Relaxed structures from a DFT study of these cases:
- MoCl5 adsorbed on a full inhibitor layer of ethanol (bound by EtOH → C2H5O* + ½ H2; 6.7 per nm²) on bare TiN(100)
- the reaction MoCl5 → MoCl4* + Cl* at a full inhibitor layer of ethanol (bound by EtOH → C2H5O* + ½ H2; 6.7 per nm²) on bare TiN(100)
- the reaction [C2H5O]* + MoCl5 → Cl* + [C2H5O]MoCl4 at a full inhibitor layer of ethanol (bound by EtOH → C2H5O* + ½ H2; 6.7 per nm²) on bare TiN(100)
- MoCl5 adsorbed on a full inhibitor layer of ethanol (bound by EtOH → C2H5O* + ½ H2; 6.7 per nm²), less one molecule per cell, on bare TiN(100)
- the reaction MoCl5 → MoCl4* + Cl* at a full inhibitor layer of ethanol (bound by EtOH → C2H5O* + ½ H2; 6.7 per nm²), less one molecule per cell, on bare TiN(100)
- the reaction [C2H5O]* + MoCl5 → Cl* + [C2H5O]MoCl4 at a full inhibitor layer of ethanol (bound by EtOH → C2H5O* + ½ H2; 6.7 per nm²), less one molecule per cell, on bare TiN(100)

They can include metastable forms and reference structures, such as a clean host or a free molecule. Learned potentials proposed many of the starting structures, and made any amorphous part.

A slab (C24Cl5H60MoN80O12Ti80, net moment 1.8 μB), relaxed in r2SCAN+rVV10 with the first 80 atoms held:
262
Lattice="13.3585 0 0 0 13.3585 0 0 0 30" pbc="T T F"
N 0 0 6
N 6.679 0 6
Ti 4.676 0.668 6
Ti 11.355 0.668 6
N 2.672 1.336 6
N 9.351 1.336 6
Ti 0.668 2.004 6
Ti 7.347 2.004 6
N 5.343 2.672 6
N 12.023 2.672 6
Ti 3.34 3.34 6
Ti 10.019 3.34 6
N 1.336 4.008 6
N 8.015 4.008 6
Ti 6.011 4.676 6
Ti 12.691 4.676 6
N 4.008 5.343 6
N 10.687 5.343 6
Ti 2.004 6.011 6
Ti 8.683 6.011 6
N 0 6.679 6
N 6.679 6.679 6
Ti 4.676 7.347 6
Ti 11.355 7.347 6
N 2.672 8.015 6
N 9.351 8.015 6
Ti 0.668 8.683 6
Ti 7.347 8.683 6
N 5.343 9.351 6
N 12.023 9.351 6
Ti 3.34 10.019 6
Ti 10.019 10.019 6
N 1.336 10.687 6
N 8.015 10.687 6
Ti 6.011 11.355 6
Ti 12.691 11.355 6
N 4.008 12.023 6
N 10.687 12.023 6
Ti 2.004 12.691 6
Ti 8.683 12.691 6
Ti 0 0 8.112
Ti 6.679 0 8.112
N 4.676 0.668 8.112
N 11.355 0.668 8.112
Ti 2.672 1.336 8.112
Ti 9.351 1.336 8.112
N 0.668 2.004 8.112
N 7.347 2.004 8.112
Ti 5.343 2.672 8.112
Ti 12.023 2.672 8.112
N 3.34 3.34 8.112
N 10.019 3.34 8.112
Ti 1.336 4.008 8.112
Ti 8.015 4.008 8.112
N 6.011 4.676 8.112
N 12.691 4.676 8.112
Ti 4.008 5.343 8.112
Ti 10.687 5.343 8.112
N 2.004 6.011 8.112
N 8.683 6.011 8.112
Ti 0 6.679 8.112
Ti 6.679 6.679 8.112
N 4.676 7.347 8.112
N 11.355 7.347 8.112
Ti 2.672 8.015 8.112
Ti 9.351 8.015 8.112
N 0.668 8.683 8.112
N 7.347 8.683 8.112
Ti 5.343 9.351 8.112
Ti 12.023 9.351 8.112
N 3.34 10.019 8.112
N 10.019 10.019 8.112
Ti 1.336 10.687 8.112
Ti 8.015 10.687 8.112
N 6.011 11.355 8.112
N 12.691 11.355 8.112
Ti 4.008 12.023 8.112
Ti 10.687 12.023 8.112
N 2.004 12.691 8.112
N 8.683 12.691 8.112
Ti 4.671 0.642 10.224
Ti 11.349 0.676 10.219
N 9.346 1.333 10.246
Ti 0.668 2.007 10.214
Ti 7.344 2.001 10.232
N 5.346 2.673 10.247
Ti 3.342 3.328 10.223
Ti 10.025 3.367 10.218
N 1.333 4.019 10.239
Ti 12.652 4.646 10.21
Ti 6.022 4.711 10.224
Ti 2.042 6.039 10.215
Ti 8.675 5.975 10.223
N 0.003 6.669 10.236
Ti 4.668 7.319 10.221
Ti 11.351 7.362 10.223
N 9.35 8.014 10.25
Ti 0.67 8.683 10.216
Ti 7.351 8.685 10.23
N 5.347 9.352 10.245
Ti 3.343 10.007 10.219
Ti 10.025 10.047 10.226
N 1.332 10.698 10.236
Ti 12.647 11.325 10.213
Ti 6.021 11.393 10.226
Ti 8.674 12.647 10.228
Ti 2.045 12.719 10.21
N 0.003 13.347 10.235
N 6.683 0.005 10.263
N 2.675 1.341 10.253
N 12.019 2.665 10.251
N 8.013 4 10.259
N 4.011 5.336 10.265
N 10.684 5.351 10.26
N 6.683 6.686 10.258
N 2.675 8.02 10.251
N 12.019 9.346 10.255
N 8.012 10.68 10.266
N 4.012 12.016 10.263
N 10.682 12.028 10.266
Ti -0.001 0.014 12.203
Ti 9.352 1.34 12.212
Ti 5.341 2.671 12.221
Ti 1.329 3.99 12.218
Ti 0.001 6.7 12.204
Ti 9.358 8.017 12.224
Ti 5.34 9.349 12.212
Ti 1.338 10.671 12.206
N 4.672 0.683 12.316
N 11.36 0.674 12.294
N 0.666 2.001 12.286
N 7.347 2 12.309
N 3.329 3.328 12.303
N 10.024 3.322 12.3
N 6.021 4.666 12.297
N 12.702 4.678 12.291
N 1.988 6.012 12.321
N 8.681 6.022 12.3
N 4.672 7.363 12.307
N 11.366 7.361 12.308
N 0.671 8.684 12.294
N 7.347 8.684 12.302
N 3.334 10.007 12.305
N 10.026 10.006 12.326
N 6.007 11.343 12.301
N 12.707 11.359 12.308
N 1.985 12.687 12.302
N 8.681 12.699 12.309
Ti 10.708 5.33 12.54
Ti 3.988 5.356 12.533
Ti 2.665 1.345 12.58
Ti 12.027 2.662 12.595
Ti 8.009 4.004 12.592
Ti 6.695 6.68 12.583
Ti 2.67 8.026 12.598
Ti 12.031 9.349 12.595
Ti 8.003 10.671 12.63
Ti 3.989 12.028 12.55
Ti 10.698 12.022 12.574
Ti 6.69 13.357 12.605
O 4.049 5.147 14.336
O 10.696 5.506 14.334
O 3.963 11.857 14.347
O 6.641 0.102 14.397
O 2.483 1.263 14.374
O 12.104 2.684 14.367
O 8.074 3.89 14.372
O 6.651 6.806 14.371
O 2.56 7.973 14.393
O 12.235 9.441 14.391
O 7.968 10.643 14.395
O 10.706 12.239 14.369
H 4.624 3.192 14.567
H 10.298 7.477 14.713
H 10.69 0.886 14.794
H 0.102 4.943 14.822
H 1.22 3.537 14.938
H 0.808 9.869 14.937
H 4.192 9.893 14.881
H 0.581 0.753 14.95
H 13.002 11.224 15.026
C 4.712 4.168 15.092
H 5.776 4.427 15.142
H 1.811 12.822 15.061
C 1.629 0.533 15.231
H 2.026 6.167 15.164
C 10.158 6.488 15.189
H 0.772 7.432 15.233
H 4.942 7.557 15.193
H 6.35 8.645 15.196
C 13.134 10.15 15.22
C 10.33 13.299 15.224
H 4.917 0.691 15.322
H 6.224 1.893 15.28
H 8.485 2.115 15.289
H 9.079 6.307 15.284
C 4.435 10.899 15.261
H 5.526 10.996 15.312
H 9.231 13.339 15.253
C 6.001 0.827 15.425
C 8.669 3.19 15.441
H 9.751 3.355 15.394
C 0.394 4.079 15.422
C 1.848 7.227 15.363
C 6.026 7.604 15.351
C 12.554 3.176 15.606
H 10.122 9.789 15.662
C 8.164 10.661 15.782
H 8.808 8.629 15.937
H 11.74 3.735 16.073
H 8.477 11.666 16.075
C 9.18 9.622 16.187
H 12.784 2.324 16.257
H 7.202 10.466 16.275
H 3.054 3.708 16.379
H 0.756 4.439 16.387
H 11.932 6.62 16.402
C 4.095 4.01 16.461
C 10.857 6.482 16.528
H 2.721 10.976 16.565
C 3.806 11.078 16.626
C 10.906 13.135 16.614
H 11.997 13.088 16.576
C 1.864 0.889 16.68
C 12.905 9.856 16.687
C 6.477 0.391 16.795
H 7.031 3.482 16.82
C 8.11 3.633 16.775
C 6.381 7.148 16.75
C 2.283 7.57 16.769
H 7.548 0.567 16.918
H 1.649 1.937 16.881
H 8.319 4.689 16.95
H 6.063 6.117 16.91
H 7.455 7.204 16.928
H 3.335 7.315 16.913
H 13.003 8.791 16.904
H 2.904 0.702 16.951
H 4.621 3.243 17.036
H 4.135 4.945 17.022
H 2.152 8.633 16.973
H 11.911 10.18 16.991
H 4.034 12.062 17.037
H 6.281 12.689 16.954
H 10.699 5.543 17.06
H 10.543 12.223 17.091
H 10.636 0.627 17.245
H 10.491 7.287 17.166
H 1.226 0.292 17.337
H 9.356 9.66 17.264
H 4.18 10.32 17.318
H 0.275 10.398 17.294
H 1.693 7.004 17.494
H 5.88 7.778 17.489
H 5.952 0.954 17.57
H 8.571 3.062 17.582
Cl 11.066 3.334 18.736
Cl 1.758 3.878 18.92
Cl 12.764 6.033 19.403
Mo 13.035 3.708 19.841
Cl 13.322 1.361 19.937
Cl 12.903 3.957 22.05

A slab (C24Cl5H60MoN80O12Ti80, net moment 1.9 μB), relaxed in r2SCAN+rVV10 with the first 80 atoms held:
262
Lattice="13.3585 0 0 0 13.3585 0 0 0 30" pbc="T T F"
N 0 0 6
N 6.679 0 6
Ti 4.676 0.668 6
Ti 11.355 0.668 6
N 2.672 1.336 6
N 9.351 1.336 6
Ti 0.668 2.004 6
Ti 7.347 2.004 6
N 5.343 2.672 6
N 12.023 2.672 6
Ti 3.34 3.34 6
Ti 10.019 3.34 6
N 1.336 4.008 6
N 8.015 4.008 6
Ti 6.011 4.676 6
Ti 12.691 4.676 6
N 4.008 5.343 6
N 10.687 5.343 6
Ti 2.004 6.011 6
Ti 8.683 6.011 6
N 0 6.679 6
N 6.679 6.679 6
Ti 4.676 7.347 6
Ti 11.355 7.347 6
N 2.672 8.015 6
N 9.351 8.015 6
Ti 0.668 8.683 6
Ti 7.347 8.683 6
N 5.343 9.351 6
N 12.023 9.351 6
Ti 3.34 10.019 6
Ti 10.019 10.019 6
N 1.336 10.687 6
N 8.015 10.687 6
Ti 6.011 11.355 6
Ti 12.691 11.355 6
N 4.008 12.023 6
N 10.687 12.023 6
Ti 2.004 12.691 6
Ti 8.683 12.691 6
Ti 0 0 8.112
Ti 6.679 0 8.112
N 4.676 0.668 8.112
N 11.355 0.668 8.112
Ti 2.672 1.336 8.112
Ti 9.351 1.336 8.112
N 0.668 2.004 8.112
N 7.347 2.004 8.112
Ti 5.343 2.672 8.112
Ti 12.023 2.672 8.112
N 3.34 3.34 8.112
N 10.019 3.34 8.112
Ti 1.336 4.008 8.112
Ti 8.015 4.008 8.112
N 6.011 4.676 8.112
N 12.691 4.676 8.112
Ti 4.008 5.343 8.112
Ti 10.687 5.343 8.112
N 2.004 6.011 8.112
N 8.683 6.011 8.112
Ti 0 6.679 8.112
Ti 6.679 6.679 8.112
N 4.676 7.347 8.112
N 11.355 7.347 8.112
Ti 2.672 8.015 8.112
Ti 9.351 8.015 8.112
N 0.668 8.683 8.112
N 7.347 8.683 8.112
Ti 5.343 9.351 8.112
Ti 12.023 9.351 8.112
N 3.34 10.019 8.112
N 10.019 10.019 8.112
Ti 1.336 10.687 8.112
Ti 8.015 10.687 8.112
N 6.011 11.355 8.112
N 12.691 11.355 8.112
Ti 4.008 12.023 8.112
Ti 10.687 12.023 8.112
N 2.004 12.691 8.112
N 8.683 12.691 8.112
Ti 4.669 0.637 10.224
Ti 11.35 0.68 10.217
N 9.347 1.333 10.245
Ti 0.672 2.011 10.22
Ti 7.349 2.004 10.23
N 5.345 2.672 10.248
Ti 3.338 3.334 10.23
Ti 10.024 3.37 10.22
N 1.332 4.021 10.24
Ti 12.653 4.645 10.215
Ti 6.02 4.711 10.227
Ti 2.044 6.035 10.222
Ti 8.673 5.97 10.226
N 0.004 6.67 10.235
Ti 4.666 7.314 10.226
Ti 11.35 7.363 10.223
N 9.349 8.013 10.25
Ti 0.671 8.684 10.217
Ti 7.351 8.683 10.231
N 5.347 9.349 10.246
Ti 3.343 10.009 10.221
Ti 10.025 10.047 10.224
N 1.332 10.699 10.236
Ti 12.647 11.322 10.212
Ti 6.019 11.391 10.225
Ti 8.672 12.645 10.226
Ti 2.047 12.718 10.21
N 0.004 13.349 10.235
N 6.682 0.004 10.261
N 2.676 1.342 10.255
N 12.019 2.666 10.251
N 8.012 4.001 10.262
N 4.011 5.336 10.269
N 10.683 5.351 10.262
N 6.682 6.684 10.262
N 2.675 8.02 10.253
N 12.019 9.346 10.257
N 8.012 10.678 10.266
N 4.012 12.016 10.264
N 10.682 12.028 10.264
Ti -0.001 0.015 12.199
Ti 9.354 1.34 12.214
Ti 5.343 2.668 12.215
Ti 1.328 3.991 12.234
Ti -0.001 6.704 12.201
Ti 9.36 8.02 12.223
Ti 5.34 9.347 12.212
Ti 1.339 10.674 12.206
N 4.676 0.679 12.308
N 11.364 0.678 12.284
N 0.667 1.998 12.287
N 7.347 2 12.303
N 3.336 3.329 12.311
N 10.025 3.321 12.302
N 6.016 4.66 12.314
N 12.696 4.68 12.281
N 1.984 6.016 12.321
N 8.683 6.019 12.303
N 4.672 7.361 12.309
N 11.366 7.366 12.31
N 0.669 8.686 12.293
N 7.347 8.682 12.299
N 3.336 10.009 12.304
N 10.025 10.005 12.325
N 6.006 11.34 12.301
N 12.704 11.363 12.302
N 1.983 12.686 12.307
N 8.679 12.696 12.297
Ti 10.709 5.337 12.546
Ti 2.667 1.339 12.586
Ti 12.023 2.66 12.594
Ti 8.015 3.994 12.616
Ti 3.988 5.346 12.575
Ti 6.697 6.674 12.577
Ti 2.668 8.027 12.6
Ti 12.033 9.357 12.595
Ti 8.003 10.669 12.626
Ti 3.992 12.024 12.56
Ti 10.695 12.025 12.552
Ti 6.693 13.351 12.582
O 10.72 5.526 14.34
O 10.661 12.282 14.344
O 6.664 0.109 14.379
O 2.553 1.297 14.368
O 12.13 2.699 14.37
O 8.092 3.886 14.385
O 3.999 5.193 14.368
O 6.664 6.816 14.373
O 2.561 8.015 14.391
O 12.246 9.486 14.393
O 7.961 10.641 14.391
O 3.969 11.874 14.356
H 0.422 4.849 14.551
H 10.508 0.946 14.655
H 1.37 3.306 14.668
H 10.378 7.498 14.753
H 0.816 9.957 14.915
H 12.999 11.304 14.945
H 4.213 3.269 15.03
H 6.243 8.727 14.953
H 4.162 9.947 15.014
C 10.167 0.002 15.113
H 6.277 1.981 15.105
H 9.069 13.336 15.077
H 4.951 0.805 15.231
C 0.656 3.976 15.167
H 5.641 4.331 15.204
C 10.203 6.506 15.21
H 4.942 7.536 15.191
C 13.139 10.241 15.186
C 6.035 0.932 15.336
C 4.548 4.284 15.301
H 9.118 6.355 15.293
H 0.82 7.49 15.335
C 6.025 7.693 15.27
C 4.444 10.966 15.32
H 5.537 11.038 15.331
H 0.834 0.843 15.385
H 2.137 6.292 15.38
H 2.11 12.964 15.401
C 1.921 0.682 15.471
H 8.6 2.238 15.474
C 12.736 3.243 15.521
C 8.688 3.33 15.541
H 9.754 3.581 15.527
C 1.908 7.357 15.458
H 10.206 10.159 15.682
C 8.131 10.683 15.782
H 9.115 8.79 15.919
H 12.029 3.922 16.002
H 1.142 4.343 16.068
H 8.268 11.725 16.081
H 12.929 2.428 16.228
C 9.303 9.827 16.192
H 7.209 10.326 16.259
H 11.962 6.591 16.449
C 10.682 13.314 16.532
H 11.773 13.272 16.534
C 10.883 6.459 16.561
C 6.488 0.596 16.742
C 4.123 4.598 16.719
C 6.499 7.485 16.693
C 12.919 10.021 16.667
H 2.786 11.15 16.694
C 3.873 11.256 16.692
C 2.439 1.244 16.776
H 3.528 1.185 16.81
H 6.97 3.559 16.831
C 8.025 3.835 16.802
H 7.568 7.674 16.79
C 2.358 7.898 16.796
H 7.558 0.77 16.869
H 2.155 2.288 16.909
H 3.047 4.498 16.859
H 8.102 4.921 16.866
H 3.434 7.762 16.919
H 2.132 8.959 16.889
H 12.996 8.964 16.927
H 4.406 5.614 16.993
H 6.307 6.463 17.019
H 11.94 10.386 16.97
H 4.116 12.267 17.016
H 6.28 12.909 16.974
H 10.394 0.854 17.084
H 10.708 5.51 17.072
H 10.306 12.441 17.069
H 10.51 7.261 17.202
H 0.311 10.574 17.238
H 9.452 9.875 17.273
H 4.604 3.91 17.419
H 5.971 8.164 17.367
H 4.279 10.553 17.424
H 5.96 1.217 17.468
H 2.039 0.688 17.623
H 1.855 7.362 17.603
H 8.524 3.408 17.673
Cl 0.379 4.899 18.487
Cl 10.918 3.304 18.828
Cl 13.042 0.86 18.944
Mo 13.154 3.021 19.674
Cl 2.07 2.705 20.199
Cl 12.514 3.366 21.782

A slab (C24Cl5H60MoN80O12Ti80, net moment 2.4 μB), relaxed in r2SCAN+rVV10 with the first 80 atoms held:
262
Lattice="13.3585 0 0 0 13.3585 0 0 0 30" pbc="T T F"
N 0 0 6
N 6.679 0 6
Ti 4.676 0.668 6
Ti 11.355 0.668 6
N 2.672 1.336 6
N 9.351 1.336 6
Ti 0.668 2.004 6
Ti 7.347 2.004 6
N 5.343 2.672 6
N 12.023 2.672 6
Ti 3.34 3.34 6
Ti 10.019 3.34 6
N 1.336 4.008 6
N 8.015 4.008 6
Ti 6.011 4.676 6
Ti 12.691 4.676 6
N 4.008 5.343 6
N 10.687 5.343 6
Ti 2.004 6.011 6
Ti 8.683 6.011 6
N 0 6.679 6
N 6.679 6.679 6
Ti 4.676 7.347 6
Ti 11.355 7.347 6
N 2.672 8.015 6
N 9.351 8.015 6
Ti 0.668 8.683 6
Ti 7.347 8.683 6
N 5.343 9.351 6
N 12.023 9.351 6
Ti 3.34 10.019 6
Ti 10.019 10.019 6
N 1.336 10.687 6
N 8.015 10.687 6
Ti 6.011 11.355 6
Ti 12.691 11.355 6
N 4.008 12.023 6
N 10.687 12.023 6
Ti 2.004 12.691 6
Ti 8.683 12.691 6
Ti 0 0 8.112
Ti 6.679 0 8.112
N 4.676 0.668 8.112
N 11.355 0.668 8.112
Ti 2.672 1.336 8.112
Ti 9.351 1.336 8.112
N 0.668 2.004 8.112
N 7.347 2.004 8.112
Ti 5.343 2.672 8.112
Ti 12.023 2.672 8.112
N 3.34 3.34 8.112
N 10.019 3.34 8.112
Ti 1.336 4.008 8.112
Ti 8.015 4.008 8.112
N 6.011 4.676 8.112
N 12.691 4.676 8.112
Ti 4.008 5.343 8.112
Ti 10.687 5.343 8.112
N 2.004 6.011 8.112
N 8.683 6.011 8.112
Ti 0 6.679 8.112
Ti 6.679 6.679 8.112
N 4.676 7.347 8.112
N 11.355 7.347 8.112
Ti 2.672 8.015 8.112
Ti 9.351 8.015 8.112
N 0.668 8.683 8.112
N 7.347 8.683 8.112
Ti 5.343 9.351 8.112
Ti 12.023 9.351 8.112
N 3.34 10.019 8.112
N 10.019 10.019 8.112
Ti 1.336 10.687 8.112
Ti 8.015 10.687 8.112
N 6.011 11.355 8.112
N 12.691 11.355 8.112
Ti 4.008 12.023 8.112
Ti 10.687 12.023 8.112
N 2.004 12.691 8.112
N 8.683 12.691 8.112
Ti 4.673 0.628 10.214
Ti 11.378 0.674 10.238
Ti 0.659 1.98 10.229
Ti 7.349 2.005 10.225
N 5.346 2.67 10.241
Ti 3.343 3.332 10.22
Ti 10.032 3.367 10.226
N 1.331 4.011 10.243
Ti 12.65 4.646 10.215
Ti 6.016 4.712 10.217
Ti 2.042 6.042 10.212
Ti 8.676 5.972 10.22
N 0.002 6.668 10.238
Ti 4.663 7.317 10.218
Ti 11.35 7.356 10.222
N 9.348 8.014 10.243
Ti 0.658 8.687 10.219
Ti 7.348 8.686 10.218
N 12.02 9.349 10.248
N 5.344 9.351 10.24
Ti 3.342 10.015 10.219
Ti 10.034 10.045 10.219
N 1.331 10.696 10.243
Ti 12.658 11.349 10.231
Ti 6.025 11.388 10.213
Ti 2.022 12.717 10.226
Ti 8.677 12.652 10.223
N 6.686 0.005 10.253
N 2.675 1.339 10.254
N 9.357 1.334 10.25
N 12.024 2.666 10.264
N 8.014 4.001 10.261
N 4.009 5.337 10.26
N 10.682 5.35 10.267
N 6.681 6.686 10.259
N 2.67 8.023 10.255
N 8.016 10.68 10.259
N 4.009 12.014 10.253
N 10.685 12.03 10.268
N 0.005 13.348 10.271
Ti 9.356 1.347 12.215
Ti 5.346 2.671 12.206
Ti 1.344 3.996 12.207
Ti 13.353 6.694 12.206
Ti 9.352 8.024 12.212
Ti 5.338 9.349 12.206
Ti 1.333 10.676 12.213
N 4.69 0.667 12.292
N 11.358 0.683 12.299
N 0.681 2.015 12.313
N 7.349 2 12.301
N 3.343 3.343 12.289
N 10.019 3.33 12.314
N 6.01 4.668 12.302
N 12.703 4.69 12.315
N 1.988 6.005 12.32
N 8.671 6.025 12.299
N 4.666 7.363 12.291
N 11.357 7.358 12.3
N 0.66 8.682 12.303
N 7.345 8.685 12.281
N 3.335 10.008 12.308
N 10.02 10.002 12.311
N 6.01 11.342 12.277
N 12.69 11.331 12.297
N 2.018 12.675 12.279
N 8.674 12.701 12.281
Ti 0.005 0.015 12.433
Ti 6.687 6.69 12.548
Ti 2.708 1.321 12.551
Ti 7.994 4.007 12.572
Ti 3.993 5.343 12.56
Ti 10.689 5.348 12.557
Ti 2.667 8.026 12.57
Ti 12.022 9.339 12.635
Ti 7.994 10.666 12.595
Ti 4.02 12.004 12.584
Ti 10.68 12.006 12.555
Ti 6.696 13.355 12.568
Ti 12.034 2.693 12.65
O 2.793 1.449 14.34
O 10.538 12.237 14.346
O 6.648 0.101 14.369
O 12.062 2.798 14.417
O 7.971 3.917 14.365
O 4.032 5.231 14.364
O 10.596 5.553 14.359
O 6.609 6.898 14.35
O 2.549 7.991 14.371
O 12.096 9.345 14.418
O 7.92 10.633 14.353
O 3.939 11.87 14.362
H 10.584 0.897 14.673
Cl 0.087 13.224 14.742
H 6 8.801 14.829
H 9.003 0.088 14.922
H 10.158 7.486 14.873
H 8.823 6.31 15.039
H 6.166 1.945 15.097
H 1.082 2.233 15.073
H 2.492 3.314 15.097
H 4.819 7.505 15.117
H 2.933 10.254 15.095
C 10.09 13.355 15.074
H 4.896 0.708 15.222
H 4.65 3.452 15.163
C 9.9 6.456 15.187
H 0.751 7.411 15.156
C 5.882 7.758 15.19
C 5.972 0.884 15.325
H 8.504 2.196 15.326
C 2.153 2.281 15.271
H 5.789 4.802 15.3
H 2.086 6.244 15.304
C 4.73 4.532 15.366
C 1.83 7.307 15.365
H 0.405 10.001 15.406
C 3.152 11.292 15.382
H 2.207 11.846 15.441
C 8.574 3.285 15.461
H 9.634 3.554 15.454
H 0.68 4.267 15.634
H 12.513 5.159 15.565
C 12.68 9.913 15.575
C 7.929 10.756 15.743
H 12.292 10.93 15.686
C 12.256 3.041 15.787
H 10.031 10.437 15.907
C 13.027 4.324 16.035
H 9.072 8.964 16.047
H 7.963 11.819 15.993
H 6.983 10.36 16.135
H 12.766 2.171 16.216
H 11.275 3.099 16.272
C 9.114 10.019 16.318
C 10.263 6.278 16.649
C 6.369 7.665 16.622
H 4.849 10.846 16.63
C 10.408 13.263 16.554
C 6.435 0.57 16.733
C 2.438 1.84 16.689
C 4.17 4.835 16.741
C 2.155 7.856 16.74
H 7.408 7.977 16.708
H 12.8 8.074 16.7
C 3.871 11.327 16.712
H 11.485 13.139 16.687
H 2.116 0.806 16.82
H 6.892 3.326 16.819
C 7.918 3.688 16.766
H 3.119 4.549 16.815
H 11.298 6.55 16.843
H 1.819 8.888 16.846
C 12.4 9.082 16.806
H 7.503 0.763 16.858
H 3.503 1.911 16.919
H 7.905 4.774 16.866
H 3.233 7.832 16.906
H 10.118 5.243 16.958
H 4.247 5.898 16.963
H 6.292 6.638 16.982
H 11.331 9.009 16.994
H 9.894 12.432 17.033
H 6.241 12.885 16.974
H 10.107 0.829 17.054
H 13.096 4.505 17.111
H 4.011 12.354 17.05
H 9.626 6.909 17.273
H 5.764 8.303 17.272
H 1.889 2.459 17.403
H 9.134 10.101 17.408
H 5.893 1.188 17.453
H 4.724 4.286 17.506
H 1.674 7.257 17.516
H 3.288 10.8 17.47
H 8.47 3.269 17.611
H 12.865 9.548 17.676
Cl 0.705 12.104 18.179
Cl 12.271 1.849 19.16
Mo 12.566 12.987 19.627
Cl 10.868 11.466 19.693
Cl 0.165 12.975 21.66
